Relaxed surfaces of BaCo2Ge2 (I4/mmm)

Miller indices refer to the conventional cell with roughly a = 4.0 Å, c = 12.1 Å. A slab's termination, or an adsorbate's site, needn't be the most stable one. Unless it was free, the lattice is the bulk crystal's, which may come from another functional.

A (001) slab (6 Ba, 12 Co and 12 Ge atoms), relaxed in PBEsol:
30
Lattice="5.6025 0 0 0 5.6025 0 0 0 33.7741" pbc="T T F"
Ba 0 0 8.186
Ge 2.801 0 9.711
Ge 0 2.801 9.709
Co 1.409 1.41 10.909
Co 4.194 1.41 10.909
Co 1.409 4.193 10.909
Co 4.194 4.193 10.909
Ge 0 0 12.062
Ge 2.801 2.801 12.078
Ba 2.801 0 13.887
Ba 0 2.801 13.884
Ge 0 0 15.724
Ge 2.801 2.801 15.72
Co 1.401 1.401 16.887
Co 4.201 1.401 16.887
Co 1.401 4.202 16.887
Co 4.201 4.202 16.887
Ge 2.801 0 18.054
Ge 0 2.801 18.05
Ba 0 0 19.89
Ba 2.801 2.801 19.887
Ge 2.801 0 21.696
Ge 0 2.801 21.712
Co 1.409 1.392 22.865
Co 4.194 1.392 22.865
Co 1.409 4.211 22.865
Co 4.194 4.211 22.865
Ge 0 0 24.065
Ge 2.801 2.801 24.063
Ba 0 2.801 25.588

A (001) slab (3 Ba, 6 Co and 6 Ge atoms), relaxed in PBEsol with the first 5 atoms held:
15
Lattice="3.9616 0 0 0 3.9616 0 0 0 31.9476" pbc="T T F"
Ge 1.981 1.981 13.891
Co 1.981 0 15.061
Co 0 1.981 15.061
Ge 0 0 16.23
Ba 1.981 1.981 18.056
Ge 0 0 8.03
Co 1.981 0 9.163
Co 0 1.981 9.163
Ge 1.981 1.981 10.302
Ba 0 0 12.08
Ge 0 0 19.894
Co 1.981 0 21.054
Co 0 1.981 21.054
Ge 1.981 1.981 22.274
Ba 0 0 23.846

A (103) slab (6 Ba, 12 Co and 12 Ge atoms), relaxed in PBEsol:
30
Lattice="3.9616 0 0 -1.9808 8.4385 0 0 0 31.27" pbc="T T F"
Ge 0 8.158 8.382
Ba 1.981 5.622 8.535
Ge 0 2.881 8.591
Co 1.981 1.941 8.7
Co 0 0.625 9.314
Co 0 7.751 10.676
Ge 0 5.522 11.233
Ge 0 0.117 11.531
Ba 1.981 2.823 11.471
Co 1.981 6.327 12.082
Co 0 4.984 13.497
Ge 0 2.78 14.123
Ba 1.981 0.068 14.227
Ge 1.981 5.818 14.32
Co 1.981 3.601 14.935
Co 0 2.186 16.335
Ba 0 5.719 17.043
Ge 1.981 8.408 16.95
Ge 1.981 3.007 17.147
Co 1.981 0.803 17.773
Co 1.981 7.899 19.189
Ge 1.981 5.671 19.739
Ba 0 2.964 19.799
Ge 1.981 0.266 20.037
Co 0 6.475 20.594
Co 1.981 5.162 21.956
Co 0 3.847 22.57
Ba 0 0.166 22.735
Ge 1.981 2.907 22.679
Ge 0 6.068 22.888

A (105) slab (12 Ba, 24 Co and 24 Ge atoms), relaxed in PBEsol:
60
Lattice="7.9231 0 0 -1.9808 11.5751 0 0 0 28.1032" pbc="T T F"
Ba -0.001 0.215 7.92
Ge 2.057 2.527 8.364
Ge 5.868 2.531 8.365
Co 1.977 4.612 9.198
Co 5.947 4.609 9.224
Co 0.002 3.177 9.43
Ge 3.961 5.547 9.406
Ge 0.002 5.555 9.37
Co 3.961 3.19 9.515
Ba 1.982 8.212 9.928
Ba 5.942 8.159 10.024
Ge 0.011 10.798 10.304
Ge 3.951 10.799 10.304
Co 1.997 1.524 10.438
Co 5.926 1.527 10.439
Ge 0.001 2.084 11.43
Co 1.981 11.377 11.367
Co 5.942 11.37 11.359
Ge 3.961 2.082 11.493
Ba 1.972 4.717 12.125
Ba 5.951 4.712 12.138
Co 0.001 9.705 12.375
Co 3.961 9.7 12.373
Ge 0.009 7.398 12.51
Ge 3.953 7.391 12.505
Ge 1.983 10.307 13.375
Ge 5.94 10.3 13.373
Co 1.982 8.013 13.512
Co 5.941 8.004 13.501
Ba 1.959 1.407 14.051
Ba 5.964 1.405 14.052
Co 0.002 6.384 14.602
Co 3.96 6.375 14.591
Ge 0.002 4.088 14.73
Ge 3.959 4.08 14.728
Ge 1.99 6.997 15.598
Ge 5.933 6.99 15.593
Co 1.982 4.688 15.73
Co 5.941 4.683 15.728
Ba -0.008 9.676 15.965
Ba 3.97 9.671 15.978
Ge 3.962 0.73 16.611
Ge -0.001 0.729 16.673
Co 0 3.018 16.745
Co 3.962 3.011 16.736
Co 1.997 1.286 17.664
Co 5.926 1.289 17.665
Ge 1.992 3.589 17.799
Ge 5.931 3.59 17.799
Ba 0 6.229 18.079
Ba 3.961 6.176 18.175
Co 1.981 11.198 18.588
Ge 1.981 8.841 18.697
Ge 5.941 8.833 18.734
Co 5.941 11.211 18.674
Co -0.005 9.779 18.879
Co 3.965 9.776 18.905
Ge 2.055 0.282 19.738
Ge 5.867 0.286 19.739
Ba 0.001 2.598 20.184
